Relaxed surfaces of CoNi3O4 (Cmmm)

Miller indices refer to the conventional cell with roughly a = 8.4 Å, b = 5.9 Å, c = 3.0 Å. A slab's termination, or an adsorbate's site, needn't be the most stable one. Unless it was free, the lattice is the bulk crystal's, which may come from another functional.

A (100) slab with O2H added as an adsorbate (4 Co, 1 H, 12 Ni and 18 O atoms, net moment 3 μB), relaxed in r2SCAN+U with the first 8 atoms held:
35
Lattice="-5.949 0 0 -2.9745 -5.9339 0 0 0 20.3477" pbc="T T F"
O -5.949 -5.917 5.774
O -2.974 -5.917 5.773
Ni -7.437 -4.427 5.814
Ni -4.463 -4.427 5.813
O -5.948 -2.95 5.795
O -2.974 -2.948 5.795
Ni -4.463 -1.464 5.812
Ni -1.489 -1.464 5.812
Co -5.948 -5.916 7.868
Co -2.976 -5.922 7.868
O -7.444 -4.414 7.879
O -4.454 -4.412 7.881
Ni -2.975 -2.95 7.872
Ni -5.949 -2.949 7.869
O -4.454 -1.49 7.873
O -1.495 -1.492 7.877
O -5.951 -2.944 9.949
O -5.945 -5.917 9.976
O -2.978 -5.912 9.973
Ni -7.431 -4.425 9.969
Ni -4.467 -4.423 9.979
Ni -4.466 -1.469 9.985
Ni -1.482 -1.466 9.993
O -2.974 -2.941 10.064
Ni -5.956 -5.922 12.025
Ni -2.966 -5.893 12.022
O -7.434 -4.431 12
O -4.469 -4.447 12.023
O -4.465 -1.448 12.036
Co -5.941 -2.954 12.088
Co -2.961 -2.976 12.133
O -1.473 -1.431 12.079
O -2.92 -2.97 13.994
H -1.47 -1.839 14.207
O -1.643 -2.76 14.485

A (100) slab with O2H added as an adsorbate (4 Co, 1 H, 12 Ni and 18 O atoms, net moment 3 μB), relaxed in r2SCAN+U with the first 8 atoms held:
35
Lattice="-5.949 0 0 -2.9745 -5.9339 0 0 0 20.3477" pbc="T T F"
O -5.949 -5.917 5.774
O -2.974 -5.917 5.773
Ni -7.437 -4.427 5.814
Ni -4.463 -4.427 5.813
O -5.948 -2.95 5.795
O -2.974 -2.948 5.795
Ni -4.463 -1.464 5.812
Ni -1.489 -1.464 5.812
Co -5.948 -5.916 7.868
Co -2.975 -5.921 7.868
O -7.441 -4.414 7.879
O -4.456 -4.414 7.883
Ni -5.948 -2.949 7.869
Ni -2.975 -2.949 7.873
O -4.456 -1.489 7.874
O -1.492 -1.49 7.875
O -5.946 -5.914 9.98
O -2.978 -5.914 9.979
Ni -7.434 -4.424 9.967
Ni -4.462 -4.423 9.982
O -5.948 -2.947 9.956
O -2.97 -2.938 10.039
Ni -4.463 -1.468 9.987
Ni -1.486 -1.467 9.987
Ni -5.96 -5.922 12.024
Ni -2.973 -5.897 12.026
O -7.448 -4.433 12.004
O -4.466 -4.445 12.034
O -4.465 -1.447 12.046
Co -2.951 -2.974 12.133
Co -5.944 -2.943 12.08
O -1.495 -1.445 12.07
O -2.965 -3.029 14.046
H -1.57 -1.856 14.386
O -1.703 -2.808 14.554

A (100) slab with O2H added as an adsorbate (4 Co, 1 H, 12 Ni and 18 O atoms, net moment 1 μB), relaxed in r2SCAN+U with the first 8 atoms held:
35
Lattice="-5.949 0 0 -2.9745 -5.9339 0 0 0 20.3477" pbc="T T F"
O -5.949 -5.917 5.774
O -2.974 -5.917 5.773
Ni -7.437 -4.427 5.814
Ni -4.463 -4.427 5.813
O -5.948 -2.95 5.795
O -2.974 -2.948 5.795
Ni -4.463 -1.464 5.812
Ni -1.489 -1.464 5.812
Co -5.949 -5.916 7.869
Co -2.975 -5.922 7.869
O -7.444 -4.41 7.873
O -4.455 -4.415 7.886
Ni -5.945 -2.949 7.875
Ni -2.979 -2.95 7.869
O -4.455 -1.488 7.876
O -1.494 -1.493 7.868
Ni -7.43 -4.422 9.947
O -5.949 -5.906 9.979
O -2.977 -5.922 9.979
Ni -4.466 -4.414 9.996
O -5.944 -2.944 9.971
Ni -4.469 -1.483 10
Ni -1.483 -1.474 9.962
O -2.986 -2.942 10.059
O -7.48 -4.436 11.945
Ni -5.956 -5.931 12.012
Ni -2.963 -5.897 12.015
O -1.552 -1.461 11.98
O -4.391 -4.404 12.053
Co -2.898 -2.953 12.1
O -4.417 -1.495 12.062
Co -5.963 -2.96 12.22
O -2.647 -3.04 13.916
O -7.164 -2.976 14.182
H -1.15 -2.087 14.561

A (100) slab with O2H added as an adsorbate (4 Co, 1 H, 12 Ni and 18 O atoms, net moment 3 μB), relaxed in r2SCAN+U with the first 8 atoms held:
35
Lattice="-5.949 0 0 -2.9745 -5.9339 0 0 0 20.3477" pbc="T T F"
O -5.949 -5.917 5.774
O -2.974 -5.917 5.773
Ni -7.437 -4.427 5.814
Ni -4.463 -4.427 5.813
O -5.948 -2.95 5.795
O -2.974 -2.948 5.795
Ni -4.463 -1.464 5.812
Ni -1.489 -1.464 5.812
Co -5.949 -5.916 7.868
Co -2.976 -5.922 7.868
O -7.446 -4.41 7.879
O -4.454 -4.412 7.883
Ni -2.977 -2.951 7.869
Ni -5.948 -2.949 7.87
O -4.454 -1.491 7.874
O -1.497 -1.494 7.874
O -5.949 -5.918 9.971
O -2.978 -5.908 9.969
Ni -7.43 -4.425 9.966
Ni -4.473 -4.423 9.985
O -5.947 -2.941 9.95
Ni -4.471 -1.469 9.99
Ni -1.48 -1.465 9.986
O -2.98 -2.943 10.088
Ni -5.957 -5.929 12.02
Ni -2.974 -5.894 12.018
O -4.482 -4.45 12.029
O -7.443 -4.439 11.993
O -4.466 -1.458 12.038
O -1.478 -1.432 12.045
Co -5.963 -2.962 12.111
Co -2.954 -2.963 12.125
O -2.886 -2.993 13.946
O -1.572 -2.888 14.416
H -1.427 -1.928 14.387

A (100) slab with O2H added as an adsorbate (4 Co, 1 H, 12 Ni and 18 O atoms, net moment 5 μB), relaxed in r2SCAN+U with the first 8 atoms held:
35
Lattice="-5.949 0 0 -2.9745 -5.9339 0 0 0 20.3477" pbc="T T F"
O -5.949 -5.917 5.774
O -2.974 -5.917 5.773
Ni -7.437 -4.427 5.814
Ni -4.463 -4.427 5.813
O -5.948 -2.95 5.795
O -2.974 -2.948 5.795
Ni -4.463 -1.464 5.812
Ni -1.489 -1.464 5.812
Co -5.95 -5.916 7.866
Co -2.974 -5.921 7.865
O -7.441 -4.411 7.877
O -4.458 -4.415 7.885
Ni -5.947 -2.95 7.873
Ni -2.977 -2.95 7.876
O -4.457 -1.489 7.876
O -1.492 -1.492 7.868
O -5.949 -5.907 9.974
O -2.975 -5.915 9.969
Ni -7.435 -4.423 9.96
Ni -4.463 -4.416 9.982
O -5.941 -2.946 9.976
O -2.979 -2.943 10.034
Ni -4.462 -1.481 9.994
Ni -1.488 -1.474 9.964
Ni -5.957 -5.915 12.01
Ni -2.974 -5.928 12.003
O -7.454 -4.492 11.982
O -1.513 -1.411 11.986
O -4.423 -4.404 12.05
O -4.452 -1.482 12.068
Co -5.995 -2.956 12.164
Co -2.962 -2.966 12.219
O -2.507 -2.889 14.051
O -7.031 -2.996 14.224
H -6.859 -2.21 14.761

A (100) slab (4 Co, 12 Ni and 16 O atoms, net moment 4 μB), relaxed in r2SCAN+U with the first 8 atoms held:
32
Lattice="-5.949 0 0 -2.9745 -5.9339 0 0 0 20.3477" pbc="T T F"
O -5.949 -5.917 5.774
O -2.974 -5.917 5.773
Ni -7.437 -4.427 5.814
Ni -4.463 -4.427 5.813
O -5.948 -2.95 5.795
O -2.974 -2.948 5.795
Ni -4.463 -1.464 5.812
Ni -1.489 -1.464 5.812
Co -5.949 -5.917 7.869
Co -2.975 -5.917 7.869
O -7.436 -4.419 7.885
O -4.462 -4.42 7.884
Ni -5.949 -2.95 7.869
Ni -2.975 -2.951 7.869
O -4.462 -1.483 7.875
O -1.488 -1.484 7.876
O -5.952 -5.911 9.995
O -2.976 -5.91 9.994
Ni -7.436 -4.423 9.984
Ni -4.464 -4.423 9.984
O -5.944 -2.941 9.958
O -2.973 -2.949 9.96
Ni -4.464 -1.467 9.984
Ni -1.488 -1.467 9.984
Ni -5.955 -5.907 12.04
Ni -2.982 -5.908 12.039
O -7.441 -4.434 12.068
O -4.471 -4.44 12.058
Co -5.974 -2.945 12.081
Co -2.991 -2.929 12.071
O -4.472 -1.448 12.071
O -1.495 -1.448 12.079
